Relaxed structures from a DFT study of interstitial H near the interface of SiO2 on the polar faces of 4H-SiC (model 3)

They can include metastable forms and reference structures, such as a clean host or a free molecule. Learned potentials proposed many of the starting structures, and made any amorphous part.

A periodic cell (C91H9O62Si119, charge +1), relaxed in r2SCAN:
281
Lattice="11.0972 0 0 -0.4268 11.089 0 -0.2774 0.1456 26.3739" pbc="T T T"
C 4.129 4.493 0.589
C 3.278 7.482 0.577
C 0.043 0.048 0.734
C 8.038 0.784 0.654
C 5.034 1.521 0.681
C 1.963 2.179 0.733
C 10.136 3.006 0.709
C 7.141 3.76 0.66
C 1.159 5.217 0.729
C 6.317 6.706 0.745
C 5.513 9.643 0.662
C 9.304 5.964 0.776
C 0.338 8.17 0.778
C 8.514 8.981 0.802
C 2.419 10.406 0.829
Si 3.719 2.747 1.207
Si 2.87 5.736 1.242
Si 9.777 1.257 1.252
Si 6.745 2.021 1.282
Si 0.731 3.493 1.314
Si 8.856 4.237 1.293
Si 5.855 4.976 1.277
Si -0.099 6.453 1.349
Si 8.036 7.203 1.317
Si 5.016 7.94 1.278
Si 7.178 10.181 1.349
Si 4.193 10.88 1.263
Si 2.033 8.654 1.358
Si 10.234 9.443 1.388
Si 1.628 0.54 1.603
C 3.724 2.753 3.146
C 9.735 1.271 3.185
C 6.734 2.012 3.179
C 0.752 3.493 3.214
C 8.865 4.229 3.195
C 5.866 4.974 3.182
C 2.887 5.724 3.164
C -0.091 6.455 3.239
C 8.024 7.216 3.211
C 5.015 7.938 3.184
C 7.171 10.158 3.226
C 4.173 10.883 3.187
C 2.044 8.661 3.251
C 10.182 9.421 3.271
C 1.618 0.538 3.398
Si 6.305 0.289 3.83
Si 8.446 2.502 3.814
Si 5.438 3.235 3.774
Si 2.462 3.994 3.808
Si 10.575 4.731 3.842
Si 7.598 5.475 3.791
Si 4.582 6.216 3.794
Si 6.729 8.429 3.829
Si 3.746 9.165 3.847
Si 3.347 1.041 3.87
Si 0.315 1.788 3.891
Si 1.615 6.94 3.857
Si 9.733 7.694 3.864
Si 0.772 9.882 3.932
Si 8.885 10.648 3.857
C 6.304 0.285 5.729
C 8.441 2.507 5.721
C 5.444 3.227 5.694
C 2.465 3.993 5.721
C 10.581 4.736 5.742
C 7.61 5.476 5.707
C 4.599 6.204 5.713
C 6.729 8.424 5.731
C 3.746 9.165 5.75
C 3.334 1.041 5.764
C 0.324 1.783 5.776
C 1.619 6.945 5.758
C 9.725 7.691 5.762
C 0.767 9.895 5.81
C 8.874 10.643 5.755
Si 5.915 4.942 6.139
Si 6.736 2.002 6.334
Si 8.883 4.231 6.341
Si 1.612 0.548 6.399
Si 9.719 1.278 6.375
Si 3.734 2.767 6.364
Si 0.759 3.507 6.378
Si 2.88 5.707 6.367
Si -0.091 6.461 6.383
Si 8.015 7.209 6.363
Si 5.027 7.942 6.363
Si 2.045 8.665 6.407
Si 10.149 9.414 6.406
Si 7.163 10.147 6.364
Si 4.175 10.889 6.377
H 5.173 5.581 7.582
C 6.71 2.025 8.217
C 8.861 4.257 8.224
C 1.603 0.551 8.294
C 9.713 1.282 8.252
C 3.727 2.768 8.252
C 0.756 3.514 8.271
C 5.822 5.026 8.29
C 2.885 5.716 8.271
C -0.091 6.476 8.276
C 8.018 7.209 8.252
C 5.015 7.93 8.263
C 2.038 8.671 8.298
C 10.147 9.421 8.299
C 7.155 10.144 8.254
C 4.16 10.891 8.261
Si 7.167 3.736 8.815
Si 10.986 0.059 8.933
Si 8.008 0.784 8.863
Si 4.995 1.531 8.877
Si 2.026 2.275 8.925
Si 10.141 3.002 8.876
Si 1.17 5.24 8.919
Si 9.302 5.987 8.887
Si 6.338 6.776 8.933
Si 3.303 7.439 8.937
Si 8.449 8.928 8.927
Si 5.442 9.665 8.89
Si 2.454 10.4 8.922
Si 4.085 4.453 8.963
Si 0.329 8.198 8.951
C 7.992 0.778 10.733
C 7.139 3.772 10.673
C 10.975 0.07 10.843
C 4.982 1.539 10.758
C 2.034 2.291 10.832
C 10.136 3 10.752
C 4.126 4.488 10.82
C 1.167 5.247 10.818
C 9.31 5.992 10.77
C 6.316 6.731 10.781
C 3.294 7.435 10.844
C 8.45 8.913 10.839
C 5.435 9.655 10.773
C 2.447 10.41 10.815
C 0.33 8.215 10.87
Si 6.708 2.028 11.284
Si 8.869 4.257 11.311
Si 5.863 4.995 11.327
Si 9.658 1.299 11.433
Si 0.728 3.521 11.423
Si 5.011 7.933 11.417
Si 7.147 10.146 11.398
Si 4.162 10.895 11.403
Si 1.597 0.562 11.45
Si 3.746 2.772 11.496
Si 2.854 5.711 11.505
Si -0.093 6.486 11.477
Si 8.027 7.171 11.464
Si 2.041 8.704 11.506
Si 10.144 9.445 11.527
C 6.707 2.012 13.091
C 8.892 4.264 13.13
C 5.848 4.997 13.136
C 1.597 0.597 13.33
C 0.698 3.527 13.299
C 5.019 7.894 13.283
C 7.132 10.121 13.268
C 4.182 10.894 13.283
C 9.604 1.309 13.355
C -0.071 6.497 13.395
C 8.023 7.122 13.383
C 2.072 8.733 13.437
C 3.782 2.788 13.464
C 2.855 5.687 13.454
C 10.146 9.471 13.487
Si 6.316 0.346 13.78
Si 3.351 1.03 13.935
Si 0.23 1.804 13.853
Si 8.275 2.663 13.865
Si 5.64 3.309 13.904
Si 10.501 4.768 13.896
Si 7.529 5.274 13.897
Si 4.624 6.151 13.884
Si 6.732 8.366 13.865
Si 9.711 7.696 14.036
Si 3.845 9.174 13.982
Si 8.769 10.672 14.01
Si 2.375 3.922 14.061
Si 1.642 7.009 14.054
Si 0.798 10.003 14.082
C 7.159 3.735 15.117
O 6.442 0.576 15.392
O 0.078 1.871 15.463
O 10.183 4.828 15.521
O 4.856 5.947 15.489
H 9.704 7.666 15.518
O 6.692 8.267 15.487
O 3.413 0.848 15.554
O 4.214 9.161 15.61
O 8.446 10.688 15.64
O 2.034 3.641 15.687
O 1.773 7.216 15.685
O 1.003 10.252 15.724
H 7.168 3.727 16.202
Si 0.997 2.651 16.538
Si 5.534 8.76 16.514
Si 7.1 11.119 16.465
Si 2.389 0.171 16.612
Si 10.493 4.888 17.11
Si 4.703 6.053 17.09
Si 1.857 6.758 17.24
O 6.284 9.971 17.29
O 1.692 1.45 17.35
O 7.907 1.219 17.467
O -0.018 3.434 17.521
O 0.575 5.878 17.487
O 3.166 5.864 17.49
O 5.19 7.546 17.521
O 5.514 4.873 17.812
O 2.719 10.529 17.82
O 9.306 5.5 18.028
O 1.827 7.849 18.429
Si 7.606 1.676 18.968
O 7.043 3.188 19.018
Si 5.726 4.104 19.218
O 10.505 7.645 19.43
Si 2.584 10.527 19.437
Si 9.621 6.268 19.453
O 4.469 3.169 19.626
O 6.538 0.683 19.692
Si 0.906 8.217 19.726
O 9.004 1.616 19.783
O 1.159 9.827 19.846
O 3.84 9.613 19.92
O 8.176 6.671 20.03
O 3.072 0.934 20.07
O 10.424 5.162 20.346
O 5.976 5.214 20.364
O 5.881 7.869 20.519
Si 3.855 2.177 20.764
Si 6.769 6.551 20.804
Si 4.78 8.934 21.047
O 1.353 7.615 21.174
Si 6.287 0.6 21.305
Si 9.062 1.691 21.39
O 5.038 1.548 21.678
O 2.927 3.045 21.756
O 9.418 3.187 21.843
Si 10.362 4.493 21.815
O 5.584 10.159 21.761
O 10.14 0.658 21.996
O 7.617 1.226 21.989
O 2.804 5.697 22.093
O 3.812 8.132 22.054
Si 2.469 7.272 22.295
O 0.699 4.142 22.444
O 7.104 6.39 22.386
Si 2.301 4.251 22.619
O 9.653 5.576 22.763
O 8.742 9.633 23.246
Si 8.268 5.999 23.426
Si 9.51 11.051 23.43
O 2.014 7.59 23.86
O -0.118 11.003 24.104
O 2.712 4.187 24.205
O 8.676 7.274 24.316
Si 8.066 8.737 24.411
O 9.046 0.828 24.458
O 7.797 4.903 24.493
O 6.459 8.611 24.52
O 5.293 4.141 24.593
O 7.145 2.424 24.652
O 3.962 9.114 24.68
O 5.968 11.099 24.653
O 4.089 6.41 24.752
Si 3.172 7.732 25.036
Si 3.926 4.825 25.088
Si 7.604 0.986 25.17
Si 6.771 3.876 25.175
Si 5.391 9.671 25.175
Si 0.83 0.383 25.546
O 1.368 1.959 25.69
O 8.55 9.441 25.78
O 1.753 10.54 25.779
H 4.763 1.645 25.955
H 9.894 3.174 25.984
H 0.827 5.357 26.003
H 6.056 6.851 26.023
H 9.064 6.128 26.061
H 0.061 8.326 26.053

A periodic cell (C91H9O62Si119, charge +1), relaxed in r2SCAN:
281
Lattice="11.0972 0 0 -0.4268 11.089 0 -0.2774 0.1456 26.3739" pbc="T T T"
C 4.129 4.498 0.592
C 3.278 7.486 0.579
C 0.044 0.052 0.732
C 8.037 0.789 0.656
C 5.034 1.526 0.685
C 1.964 2.184 0.737
C 10.135 3.013 0.71
C 7.14 3.766 0.662
C 1.16 5.222 0.731
C 6.317 6.71 0.747
C 5.512 9.646 0.663
C 9.304 5.971 0.776
C 0.339 8.174 0.777
C 8.514 8.984 0.804
C 2.42 10.411 0.828
Si 9.779 1.262 1.248
Si 3.72 2.754 1.214
Si 2.872 5.74 1.248
Si 6.744 2.028 1.285
Si 0.732 3.499 1.316
Si 8.855 4.246 1.295
Si 5.854 4.982 1.284
Si -0.099 6.458 1.349
Si 8.034 7.206 1.324
Si 5.015 7.942 1.283
Si 7.178 10.184 1.348
Si 4.194 10.884 1.261
Si 2.034 8.658 1.359
Si 10.234 9.447 1.386
Si 1.629 0.544 1.603
C 9.739 1.274 3.18
C 6.735 2.021 3.186
C 3.727 2.76 3.152
C 0.753 3.498 3.217
C 8.863 4.242 3.196
C 5.864 4.981 3.182
C 2.889 5.729 3.168
C -0.091 6.461 3.239
C 8.021 7.216 3.216
C 5.013 7.94 3.187
C 7.171 10.16 3.225
C 4.173 10.887 3.185
C 2.044 8.666 3.252
C 10.182 9.425 3.27
C 1.619 0.542 3.397
Si 6.305 0.29 3.817
Si 8.458 2.513 3.795
Si 5.439 3.258 3.79
Si 2.464 4.001 3.811
Si 10.573 4.739 3.842
Si 7.582 5.476 3.817
Si 4.587 6.215 3.816
Si 6.727 8.429 3.831
Si 3.747 9.167 3.846
Si 3.348 1.046 3.866
Si 0.318 1.792 3.888
Si 1.616 6.944 3.858
Si 9.731 7.696 3.863
Si 0.771 9.884 3.93
Si 8.885 10.651 3.852
C 6.309 0.288 5.726
C 8.473 2.521 5.703
C 5.456 3.248 5.708
C 2.469 3.998 5.726
C 10.581 4.742 5.744
C 7.584 5.476 5.722
C 4.591 6.213 5.721
C 6.724 8.424 5.731
C 3.331 1.041 5.762
C 0.328 1.786 5.776
C 1.618 6.95 5.757
C 9.723 7.694 5.76
C 3.746 9.175 5.751
C 0.764 9.899 5.809
C 8.872 10.646 5.753
Si 6.782 2.011 6.215
Si 8.876 4.256 6.343
Si 5.875 4.989 6.337
Si 1.611 0.548 6.396
Si 9.726 1.279 6.366
Si 3.736 2.765 6.352
Si 0.761 3.513 6.376
Si 2.892 5.72 6.37
Si -0.089 6.468 6.381
Si 8.013 7.201 6.359
Si 5.017 7.934 6.363
Si 2.043 8.668 6.402
Si 10.146 9.412 6.402
Si 7.163 10.138 6.353
Si 4.171 10.895 6.371
H 5.788 2.472 7.759
C 9.688 1.29 8.247
C 6.721 2.073 8.207
C 8.883 4.262 8.231
C 5.863 4.985 8.233
C 8.01 7.205 8.247
C 7.14 10.139 8.246
C 1.593 0.554 8.296
C 3.733 2.76 8.257
C 0.757 3.513 8.269
C 2.883 5.717 8.265
C -0.088 6.478 8.275
C 5.005 7.929 8.256
C 2.031 8.669 8.295
C 10.138 9.421 8.297
C 4.154 10.879 8.265
Si 10.974 0.056 8.932
Si 8.004 0.749 8.859
Si 2.02 2.282 8.925
Si 10.143 3.01 8.878
Si 7.19 3.818 8.862
Si 4.149 4.491 8.902
Si 1.178 5.24 8.917
Si 9.306 5.993 8.885
Si 6.304 6.718 8.872
Si 3.301 7.434 8.927
Si 0.324 8.197 8.948
Si 8.44 8.914 8.922
Si 5.435 9.643 8.893
Si 2.434 10.388 8.925
Si 4.889 1.469 8.968
C 7.981 0.778 10.719
C 7.157 3.762 10.708
C 6.309 6.716 10.75
C 10.969 0.068 10.84
C 4.977 1.53 10.796
C 2.034 2.29 10.832
C 10.139 2.997 10.754
C 4.139 4.488 10.791
C 1.168 5.244 10.816
C 9.311 5.988 10.769
C 3.29 7.433 10.836
C 8.444 8.91 10.834
C 5.43 9.648 10.774
C 2.443 10.405 10.817
C 0.326 8.213 10.868
Si 6.716 2.03 11.298
Si 8.879 4.254 11.326
Si 5.865 4.992 11.324
Si 9.656 1.299 11.429
Si 0.729 3.521 11.423
Si 8.015 7.163 11.447
Si 5.012 7.916 11.404
Si 7.141 10.137 11.395
Si 4.155 10.873 11.422
Si 1.593 0.561 11.451
Si 3.739 2.79 11.498
Si 2.861 5.705 11.49
Si -0.093 6.482 11.475
Si 2.038 8.695 11.505
Si 10.139 9.44 11.524
C 6.707 2.004 13.101
C 8.898 4.261 13.143
C 5.848 4.993 13.135
C 1.595 0.594 13.329
C 9.6 1.305 13.35
C 0.698 3.524 13.299
C 5.018 7.887 13.274
C 7.13 10.118 13.264
C 4.179 10.886 13.293
C 2.856 5.681 13.447
C -0.071 6.494 13.391
C 8.019 7.118 13.371
C 2.071 8.727 13.437
C 3.781 2.788 13.463
C 10.145 9.467 13.482
Si 6.314 0.339 13.786
Si 3.347 1.029 13.935
Si 0.227 1.801 13.851
Si 8.276 2.661 13.872
Si 5.64 3.308 13.906
Si 10.505 4.767 13.902
Si 7.528 5.273 13.896
Si 4.624 6.145 13.88
Si 6.73 8.359 13.856
Si 9.707 7.69 14.028
Si 3.844 9.162 13.983
Si 8.768 10.667 14.006
Si 2.374 3.921 14.062
Si 1.641 7.002 14.051
Si 0.796 9.998 14.081
C 7.156 3.733 15.12
O 6.44 0.564 15.397
O 0.071 1.869 15.46
O 10.195 4.834 15.526
O 4.854 5.944 15.486
H 9.692 7.661 15.51
O 6.694 8.263 15.479
O 3.409 0.85 15.554
O 4.215 9.147 15.611
O 8.447 10.683 15.636
O 2.03 3.636 15.688
O 1.766 7.202 15.683
O 1.004 10.247 15.722
H 7.163 3.727 16.206
Si 0.99 2.646 16.537
Si 5.54 8.751 16.512
Si 7.103 11.111 16.467
Si 2.388 0.168 16.611
Si 10.497 4.886 17.117
Si 4.708 6.047 17.088
Si 1.859 6.753 17.241
O 1.683 1.444 17.348
O 6.29 9.959 17.29
O 7.911 1.211 17.467
O -0.025 3.426 17.522
O 0.586 5.864 17.504
O 3.171 5.864 17.49
O 5.202 7.536 17.52
O 5.516 4.864 17.805
O 2.722 10.531 17.818
O 9.309 5.505 18.028
O 1.829 7.852 18.423
Si 7.611 1.672 18.967
O 7.048 3.185 19.011
Si 5.732 4.101 19.214
O 10.509 7.65 19.427
Si 2.589 10.529 19.436
Si 9.624 6.273 19.454
O 4.475 3.167 19.626
O 6.54 0.682 19.692
Si 0.91 8.219 19.724
O 9.008 1.613 19.782
O 1.163 9.829 19.844
O 3.844 9.614 19.918
O 8.179 6.678 20.029
O 3.075 0.936 20.068
O 10.426 5.167 20.348
O 5.983 5.215 20.355
O 5.881 7.868 20.517
Si 3.858 2.178 20.765
Si 6.772 6.552 20.801
Si 4.783 8.934 21.047
O 1.358 7.616 21.171
Si 6.29 0.599 21.305
Si 9.064 1.692 21.39
O 5.04 1.547 21.679
O 2.932 3.048 21.756
O 9.42 3.189 21.838
Si 10.364 4.494 21.816
O 5.589 10.159 21.76
O 10.142 0.66 21.997
O 7.619 1.228 21.988
O 2.806 5.698 22.093
O 3.814 8.134 22.054
Si 2.472 7.273 22.296
O 0.702 4.142 22.442
O 7.106 6.387 22.383
Si 2.303 4.253 22.62
O 9.655 5.575 22.766
O 8.743 9.637 23.247
Si 8.268 5.999 23.426
Si 9.511 11.055 23.432
O 2.015 7.592 23.859
O -0.117 11.009 24.104
O 2.713 4.19 24.206
O 8.676 7.277 24.312
Si 8.066 8.74 24.411
O 9.045 0.831 24.46
O 7.796 4.906 24.495
O 6.458 8.615 24.519
O 5.292 4.143 24.596
O 7.145 2.428 24.653
O 3.962 9.117 24.68
O 5.967 11.103 24.655
O 4.089 6.412 24.754
Si 3.171 7.734 25.038
Si 3.926 4.827 25.092
Si 7.602 0.99 25.171
Si 6.771 3.88 25.178
Si 5.391 9.674 25.176
Si 0.832 0.389 25.546
O 1.372 1.964 25.693
O 8.55 9.441 25.782
O 1.754 10.544 25.779
H 4.764 1.654 25.959
H 9.893 3.184 25.986
H 0.831 5.36 26.005
H 6.057 6.856 26.025
H 9.062 6.139 26.061
H 0.063 8.331 26.053

A periodic cell (C91H9O62Si119, charge +1), relaxed in r2SCAN:
281
Lattice="11.0972 0 0 -0.4268 11.089 0 -0.2774 0.1456 26.3739" pbc="T T T"
C 4.12 4.497 0.589
C 3.27 7.486 0.575
C 0.033 0.052 0.732
C 8.028 0.787 0.656
C 5.026 1.525 0.681
C 1.954 2.183 0.734
C 10.123 3.012 0.712
C 7.131 3.764 0.663
C 1.149 5.222 0.727
C 6.309 6.709 0.745
C 5.505 9.645 0.66
C 9.293 5.966 0.78
C 0.328 8.172 0.776
C 8.505 8.982 0.806
C 2.411 10.41 0.826
Si 3.712 2.752 1.209
Si 2.862 5.741 1.242
Si 9.767 1.262 1.254
Si 6.735 2.026 1.287
Si 0.72 3.498 1.311
Si 8.843 4.242 1.303
Si 5.846 4.981 1.283
Si -0.11 6.456 1.349
Si 8.025 7.204 1.326
Si 5.008 7.941 1.28
Si 4.186 10.882 1.258
Si 2.024 8.657 1.355
Si 10.224 9.446 1.387
Si 7.169 10.184 1.35
Si 1.618 0.543 1.599
C 3.718 2.759 3.149
C 9.725 1.275 3.187
C 6.724 2.019 3.184
C 0.74 3.497 3.211
C 8.85 4.235 3.205
C 5.856 4.98 3.181
C 2.88 5.731 3.161
C -0.102 6.458 3.239
C 8.012 7.215 3.218
C 5.006 7.939 3.184
C 2.034 8.665 3.248
C 7.162 10.161 3.228
C 4.166 10.884 3.182
C 10.172 9.424 3.27
C 1.608 0.541 3.393
Si 6.298 0.295 3.828
Si 8.436 2.507 3.819
Si 5.437 3.255 3.792
Si 2.45 4.004 3.795
Si 10.56 4.735 3.843
Si 7.573 5.474 3.821
Si 4.579 6.215 3.81
Si 6.72 8.43 3.832
Si 3.739 9.165 3.841
Si 3.339 1.04 3.852
Si 0.306 1.792 3.886
Si 1.605 6.944 3.852
Si 9.722 7.695 3.863
Si 0.762 9.884 3.927
Si 8.876 10.651 3.856
C 6.299 0.288 5.73
C 3.324 1.033 5.749
C 8.432 2.509 5.728
C 5.438 3.253 5.707
C 2.452 4.005 5.71
C 10.568 4.737 5.746
C 7.573 5.473 5.727
C 4.582 6.216 5.717
C 6.719 8.425 5.733
C 3.736 9.168 5.744
C 0.319 1.787 5.774
C 1.606 6.95 5.753
C 9.717 7.693 5.761
C 0.758 9.901 5.808
C 8.867 10.646 5.755
Si 6.724 2.011 6.333
Si 3.72 2.765 6.274
Si 8.86 4.24 6.347
Si 5.861 4.989 6.331
Si 1.606 0.551 6.386
Si 9.711 1.281 6.372
Si 0.752 3.512 6.368
Si 2.883 5.726 6.352
Si -0.101 6.464 6.378
Si 8.006 7.199 6.358
Si 5.013 7.935 6.359
Si 2.037 8.669 6.397
Si 10.141 9.414 6.402
Si 7.157 10.144 6.36
Si 4.173 10.884 6.361
H 4.828 3.121 8.137
C 6.714 2.006 8.232
C 3.772 2.776 8.203
C 8.874 4.244 8.234
C 5.852 4.983 8.237
C 8.016 7.202 8.247
C 1.628 0.57 8.29
C 9.723 1.28 8.253
C 0.786 3.514 8.268
C 2.862 5.748 8.255
C -0.095 6.474 8.274
C 5.01 7.925 8.255
C 2.029 8.677 8.292
C 10.151 9.424 8.297
C 7.16 10.137 8.253
C 4.161 10.856 8.253
Si 7.166 3.75 8.848
Si 10.995 0.061 8.932
Si 8.021 0.773 8.865
Si 5.045 1.421 8.913
Si 2.029 2.282 8.946
Si 10.153 3 8.876
Si 4.128 4.612 8.94
Si 1.168 5.249 8.919
Si 9.298 5.979 8.884
Si 6.316 6.718 8.873
Si 3.302 7.459 8.926
Si 0.326 8.195 8.947
Si 8.449 8.915 8.922
Si 5.457 9.636 8.887
Si 2.454 10.392 8.921
C 8.006 0.768 10.736
C 7.162 3.753 10.705
C 6.319 6.715 10.749
C -0.109 0.067 10.841
C 4.995 1.527 10.764
C 2.055 2.293 10.828
C 10.152 2.993 10.754
C 4.142 4.496 10.795
C 1.175 5.245 10.816
C 9.317 5.983 10.769
C 3.298 7.435 10.835
C 8.457 8.905 10.836
C 5.445 9.647 10.771
C 2.456 10.405 10.813
C 0.336 8.21 10.868
Si 6.732 2.02 11.297
Si 8.884 4.248 11.32
Si 5.885 4.99 11.323
Si 1.608 0.555 11.45
Si 9.671 1.293 11.435
Si 0.738 3.522 11.423
Si 8.026 7.161 11.447
Si 5.024 7.918 11.403
Si 7.157 10.136 11.398
Si 4.17 10.877 11.411
Si 3.763 2.779 11.484
Si 2.861 5.714 11.499
Si -0.09 6.482 11.476
Si 2.046 8.697 11.504
Si 10.15 9.438 11.524
C 6.716 2 13.101
C 8.906 4.257 13.138
C 5.857 4.99 13.133
C 1.608 0.595 13.326
C 0.71 3.522 13.297
C 5.028 7.885 13.273
C 7.141 10.113 13.269
C 4.191 10.885 13.284
C 9.614 1.303 13.357
C 3.794 2.786 13.45
C 2.865 5.682 13.446
C -0.062 6.491 13.393
C 8.028 7.114 13.372
C 2.081 8.727 13.434
C 10.156 9.466 13.485
Si 6.325 0.334 13.785
Si 3.361 1.027 13.929
Si 0.24 1.8 13.853
Si 8.286 2.657 13.871
Si 5.652 3.304 13.904
Si 10.512 4.763 13.899
Si 7.539 5.269 13.894
Si 4.634 6.144 13.88
Si 6.74 8.356 13.859
Si 9.716 7.689 14.029
Si 3.854 9.163 13.979
Si 8.778 10.665 14.011
Si 2.387 3.919 14.055
Si 1.65 7.004 14.051
Si 0.807 9.998 14.079
C 7.166 3.732 15.119
O 6.446 0.558 15.397
O 3.424 0.852 15.548
O 0.092 1.871 15.463
O 10.2 4.823 15.523
O 4.858 5.94 15.485
H 9.702 7.658 15.511
O 6.7 8.254 15.482
O 4.225 9.149 15.606
O 8.455 10.681 15.641
O 2.051 3.638 15.681
O 1.781 7.209 15.681
O 1.017 10.252 15.719
H 7.172 3.726 16.204
Si 1.013 2.65 16.536
Si 5.545 8.748 16.511
Si 7.109 11.107 16.468
Si 2.404 0.171 16.608
Si 10.505 4.885 17.114
Si 4.708 6.043 17.087
Si 1.865 6.757 17.238
O 1.707 1.45 17.347
O 6.297 9.954 17.291
O 7.911 1.21 17.468
O 0.001 3.433 17.522
O 0.582 5.88 17.489
O 3.171 5.86 17.488
O 5.2 7.534 17.518
O 5.517 4.861 17.804
O 2.733 10.529 17.816
O 9.314 5.494 18.028
O 1.835 7.851 18.424
Si 7.607 1.669 18.968
O 7.045 3.181 19.015
Si 5.73 4.099 19.215
O 10.51 7.646 19.422
Si 2.589 10.528 19.433
Si 9.625 6.269 19.451
O 4.472 3.167 19.626
O 6.537 0.677 19.691
Si 0.91 8.219 19.72
O 9.005 1.609 19.782
O 1.16 9.83 19.834
O 3.84 9.611 19.921
O 8.178 6.676 20.02
O 3.073 0.935 20.064
O 5.981 5.215 20.354
O 10.424 5.167 20.351
O 5.882 7.869 20.512
Si 3.854 2.176 20.764
Si 6.772 6.552 20.797
Si 4.781 8.931 21.046
O 1.357 7.62 21.168
Si 6.286 0.596 21.305
Si 9.059 1.69 21.39
O 5.036 1.544 21.677
O 2.927 3.045 21.755
O 9.412 3.189 21.836
Si 10.359 4.492 21.818
O 5.585 10.156 21.761
O 10.137 0.659 21.998
O 7.614 1.227 21.987
O 2.796 5.695 22.089
O 3.815 8.125 22.052
Si 2.468 7.271 22.293
O 0.696 4.135 22.442
O 7.107 6.391 22.378
Si 2.297 4.249 22.619
O 9.652 5.571 22.77
O 8.736 9.634 23.246
Si 8.264 5.999 23.426
Si 9.503 11.052 23.432
O 2.011 7.592 23.855
O -0.125 11.005 24.103
O 2.707 4.188 24.204
O 8.672 7.277 24.313
Si 8.058 8.738 24.411
O 9.038 0.828 24.46
O 7.783 4.908 24.493
O 6.451 8.613 24.515
O 5.285 4.137 24.596
O 7.143 2.428 24.654
O 3.956 9.116 24.677
O 5.962 11.102 24.653
O 4.083 6.41 24.75
Si 3.166 7.733 25.035
Si 3.919 4.826 25.091
Si 7.596 0.989 25.173
Si 6.763 3.878 25.179
Si 5.385 9.674 25.174
Si 0.821 0.387 25.545
O 1.361 1.962 25.689
O 8.539 9.44 25.782
O 1.744 10.544 25.777
H 4.757 1.653 25.956
H 9.875 3.181 25.987
H 0.817 5.363 26.002
H 6.051 6.855 26.024
H 9.049 6.127 26.065
H 0.05 8.328 26.052
